Relaxed crystal structures

LaAgF4 (P4/mmm), relaxed in r2SCAN:
{"group": "P4/mmm", "cell": {"a": 4.079, "c": 5.778}, "sites": [["Ag", "1a", 0, 0, 0], ["La", "1d", 0.5, 0.5, 0.5], ["F", "4i", 0, 0.5, 0.269]]}

Ag3F8 (Cmce), relaxed in r2SCAN:
{"group": "Cmce", "cell": {"a": 7.006, "b": 7.226, "c": 11.662}, "sites": [["Ag", "4a", 0, 0, 0], ["Ag", "8f", 0, 0.0156, 0.3546], ["F", "8f", 0, 0.2089, 0.7364], ["F", "8f", 0, 0.211, 0.4774], ["F", "16g", 0.2185, 0.0131, 0.13]]}

AgCdF5 (C2/c), no spin, relaxed in r2SCAN:
{"group": "C2/c", "cell": {"a": 8.715, "b": 7.928, "c": 8.079, "beta": 125.98}, "sites": [["Cd", "4a", 0, 0, 0], ["Ag", "4b", 0, 0.5, 0], ["F", "4e", 0, 0.0769, 0.25], ["F", "8f", 0.3193, 0.9659, 0.2072], ["F", "8f", 0.0394, 0.271, 0.9538]]}

LaAg3F12 (Im-3), relaxed in r2SCAN:
{"group": "Im-3", "cell": {"a": 7.444}, "sites": [["La", "2a", 0, 0, 0], ["Ag", "6b", 0, 0.5, 0.5], ["F", "24g", 0, 0.305, 0.1718]]}

LaAg2F9 (P4/nbm), relaxed in r2SCAN:
{"group": "P4/nbm", "origin": 1, "cell": {"a": 9.862, "c": 4.531}, "sites": [["La", "2a", 0, 0, 0], ["F", "2b", 0, 0, 0.5], ["Ag", "4f", 0.25, 0.25, 0.5], ["F", "16n", 0.0984, 0.2153, 0.2419]]}

AgF3 (P6122), relaxed in r2SCANh:
{"group": "P6_122", "cell": {"a": 5.046, "c": 15.485}, "sites": [["Ag", "6b", 0.271, 0.542, 0.25], ["F", "6a", 0.2199, 0, 0], ["F", "12c", 0.3239, 0.8473, 0.3293]]}

LaAg3F12 (R3), relaxed in r2SCAN:
{"group": "R3", "cell": {"a": 12.015, "c": 5.99}, "sites": [["La", "3a", 0, 0, 0], ["Ag", "9b", 0.1502, 0.2876, 0.4972], ["F", "9b", 0.0363, 0.1493, 0.3025], ["F", "9b", 0.0527, 0.1872, 0.7573], ["F", "9b", 0.2604, 0.4314, 0.6867], ["F", "9b", 0.2397, 0.3838, 0.2412]]}

LaAg3F12 (R-3), relaxed in r2SCAN:
{"group": "R-3", "cell": {"a": 8.25, "c": 11.668}, "sites": [["La", "3a", 0, 0, 0], ["Ag", "9e", 0.5, 0, 0], ["F", "18f", 0.0707, 0.2232, 0.1859], ["F", "18f", 0.3528, 0.1224, -0.001]]}
